Relaxed surfaces of Mn2TiO4 (P4322)

Miller indices refer to the conventional cell with roughly a = 6.1 Å, c = 8.6 Å. A slab's termination, or an adsorbate's site, needn't be the most stable one. Unless it was free, the lattice is the bulk crystal's, which may come from another functional.

A (001) slab (16 Mn, 32 O and 8 Ti atoms), relaxed in r2SCAN+U with the first 15 atoms held:
56
Lattice="8.7232 0 0 0 8.7232 0 0 0 23.2897" pbc="T T F"
Mn 2.843 0.674 6.687
O 4.879 0.769 6.858
O 1.094 1.415 7.037
O 1.149 5.222 7.128
O 5.173 5.961 7.075
Mn 7.773 1.111 7.199
Mn 3.205 5.438 7.174
O 3.049 3.283 7.317
O 7.327 7.902 7.3
O 7.913 3.149 7.439
Ti 5.461 7.739 7.386
Ti 1.174 3.406 7.472
O 3.198 7.595 7.468
Mn 8.686 6.545 8.132
Mn 4.449 2.197 8.309
Mn 5.448 5.48 9.202
O 5.262 7.69 9.237
Ti 7.565 3.247 9.298
O 0.967 3.263 9.305
O 5.681 3.368 9.298
Mn 1.046 1.034 9.358
O 7.688 1.311 9.371
O 7.618 5.305 9.433
O 3.336 5.672 9.376
Ti 3.097 7.548 9.372
O 1.215 7.659 9.404
O 3.224 0.925 9.46
Mn 6.589 8.693 10.404
Mn 2.188 4.429 10.464
O 3.325 3.034 11.331
O 7.615 3.431 11.308
Ti 3.185 1.114 11.441
Mn 5.374 3.4 11.421
O 5.662 5.453 11.419
Ti 7.612 5.492 11.399
O 3.272 7.821 11.378
O 1.3 1.028 11.484
O 5.346 1.144 11.535
O 0.868 5.487 11.524
O 7.652 7.415 11.526
Mn 1.076 7.659 11.683
Mn 0.098 2.202 12.534
Mn 4.403 6.56 12.633
Ti 5.437 1.077 13.368
O 3.477 1.312 13.361
O 7.677 5.312 13.415
Mn 3.191 3.308 13.506
O 3.168 5.192 13.505
Ti 1.158 5.402 13.51
O 1.31 3.394 13.619
O 7.197 1.697 13.727
O 5.073 3.152 13.652
O 0.773 7.24 13.729
Mn 7.526 7.438 13.674
O 5.602 7.98 13.674
Mn 6.891 3.695 14.034

A (001) slab with O2H added as an adsorbate (1 H, 16 Mn, 34 O and 8 Ti atoms, net moment 1 μB), relaxed in r2SCAN+U with the first 15 atoms held:
59
Lattice="8.7232 0 0 0 8.7232 0 0 0 23.2897" pbc="T T F"
Mn 2.843 0.674 6.687
O 4.879 0.769 6.858
O 1.094 1.415 7.037
O 1.149 5.222 7.128
O 5.173 5.961 7.075
Mn 7.773 1.111 7.199
Mn 3.205 5.438 7.174
O 3.049 3.283 7.317
O 7.327 7.902 7.3
O 7.913 3.149 7.439
Ti 5.461 7.739 7.386
Ti 1.174 3.406 7.472
O 3.198 7.595 7.468
Mn 8.686 6.545 8.132
Mn 4.449 2.197 8.309
Mn 5.409 5.451 9.207
O 5.239 7.67 9.232
O 0.982 3.288 9.312
Ti 7.572 3.271 9.29
O 5.685 3.355 9.288
Mn 1.084 1.065 9.377
O 7.729 1.328 9.361
O 7.607 5.306 9.419
O 3.293 5.666 9.405
Ti 3.106 7.55 9.374
O 1.22 7.67 9.399
O 3.242 0.939 9.502
Mn 6.592 8.713 10.31
Mn 2.176 4.411 10.563
O 7.589 3.437 11.298
O 7.659 7.408 11.349
Mn 5.459 3.332 11.44
O 5.602 5.415 11.401
Ti 7.555 5.52 11.388
O 3.253 7.8 11.387
O 1.331 1.044 11.514
Ti 3.2 1.103 11.515
O 5.367 1.103 11.5
O 3.371 3.057 11.477
Mn 1.075 7.614 11.593
O 0.818 5.428 11.661
Mn 8.701 2.124 12.495
Mn 4.327 6.494 12.623
Ti 5.553 0.949 13.317
O 3.609 1.227 13.393
O 7.483 5.658 13.38
O 7.466 0.789 13.468
Mn 7.528 7.578 13.545
Mn 3.48 3.303 13.604
O 2.917 5.226 13.57
O 0.678 7.315 13.585
O 5.589 7.805 13.615
Ti 1.039 5.398 13.689
O 5.601 2.908 13.758
O 0.48 3.581 13.77
Mn 7.2 3.911 14.332
O 0.5 5.543 15.599
O 8.263 4.563 16.099
H 0.128 3.871 16.43

A (001) slab with O2H added as an adsorbate (1 H, 16 Mn, 34 O and 8 Ti atoms, net moment 1 μB), relaxed in r2SCAN+U with the first 15 atoms held:
59
Lattice="8.7232 0 0 0 8.7232 0 0 0 23.2897" pbc="T T F"
Mn 2.843 0.674 6.687
O 4.879 0.769 6.858
O 1.094 1.415 7.037
O 1.149 5.222 7.128
O 5.173 5.961 7.075
Mn 7.773 1.111 7.199
Mn 3.205 5.438 7.174
O 3.049 3.283 7.317
O 7.327 7.902 7.3
O 7.913 3.149 7.439
Ti 5.461 7.739 7.386
Ti 1.174 3.406 7.472
O 3.198 7.595 7.468
Mn 8.686 6.545 8.132
Mn 4.449 2.197 8.309
Mn 5.413 5.454 9.206
O 5.238 7.667 9.231
O 0.98 3.294 9.314
Ti 7.584 3.27 9.294
O 5.694 3.358 9.276
Mn 1.083 1.061 9.365
O 7.73 1.331 9.361
O 7.62 5.304 9.427
O 3.291 5.659 9.405
Ti 3.101 7.542 9.369
O 1.214 7.665 9.393
O 3.238 0.93 9.483
Mn 6.584 8.722 10.302
Mn 2.163 4.43 10.591
O 7.584 3.436 11.319
O 7.645 7.417 11.341
O 3.362 3.037 11.441
Mn 5.443 3.335 11.405
O 5.613 5.408 11.39
Ti 7.581 5.526 11.388
O 3.247 7.797 11.373
O 1.321 1.038 11.501
Ti 3.196 1.096 11.49
O 5.35 1.109 11.484
Mn 1.064 7.613 11.587
O 0.805 5.449 11.688
Mn 0.018 2.131 12.512
Mn 4.335 6.483 12.59
Ti 5.529 0.954 13.304
O 7.443 0.809 13.447
O 3.586 1.209 13.375
O 2.95 5.174 13.45
O 7.455 5.695 13.404
Mn 7.489 7.598 13.513
Mn 3.463 3.27 13.585
O 0.638 7.361 13.595
O 5.565 7.811 13.591
O 5.558 2.903 13.761
O 0.413 3.621 13.81
Ti 1.106 5.447 13.777
Mn 7.183 3.892 14.158
H 1.397 7.233 15.515
O 0.658 5.473 15.631
O 1.796 6.366 15.72

A (001) slab with O2H added as an adsorbate (1 H, 16 Mn, 34 O and 8 Ti atoms, net moment 1 μB), relaxed in r2SCAN+U with the first 15 atoms held:
59
Lattice="8.7232 0 0 0 8.7232 0 0 0 23.2897" pbc="T T F"
Mn 2.843 0.674 6.687
O 4.879 0.769 6.858
O 1.094 1.415 7.037
O 1.149 5.222 7.128
O 5.173 5.961 7.075
Mn 7.773 1.111 7.199
Mn 3.205 5.438 7.174
O 3.049 3.283 7.317
O 7.327 7.902 7.3
O 7.913 3.149 7.439
Ti 5.461 7.739 7.386
Ti 1.174 3.406 7.472
O 3.198 7.595 7.468
Mn 8.686 6.545 8.132
Mn 4.449 2.197 8.309
Mn 5.408 5.449 9.205
O 5.24 7.67 9.231
O 0.982 3.287 9.312
Ti 7.573 3.268 9.29
O 5.686 3.353 9.289
Mn 1.084 1.065 9.38
O 7.729 1.327 9.361
O 7.607 5.304 9.417
O 3.293 5.666 9.403
Ti 3.106 7.551 9.373
O 1.22 7.67 9.4
O 3.241 0.939 9.502
Mn 6.59 8.714 10.311
Mn 2.176 4.412 10.564
O 7.589 3.435 11.297
Mn 5.462 3.333 11.44
O 5.602 5.413 11.397
Ti 7.556 5.521 11.384
O 7.658 7.409 11.35
O 3.254 7.801 11.386
O 1.33 1.046 11.517
Ti 3.201 1.102 11.514
O 5.368 1.105 11.499
O 3.374 3.056 11.474
Mn 1.073 7.614 11.598
O 0.816 5.43 11.66
Mn 8.698 2.124 12.499
Mn 4.326 6.492 12.618
Ti 5.553 0.951 13.318
O 3.612 1.225 13.393
O 7.476 5.657 13.377
O 7.469 0.783 13.47
Mn 7.523 7.575 13.543
Mn 3.482 3.302 13.601
O 2.917 5.223 13.563
O 0.672 7.31 13.592
O 5.592 7.802 13.606
Ti 1.037 5.399 13.689
O 5.606 2.906 13.76
O 0.476 3.582 13.775
Mn 7.195 3.918 14.343
O 0.48 5.541 15.595
O 8.292 4.524 16.113
H 0.185 3.809 16.332
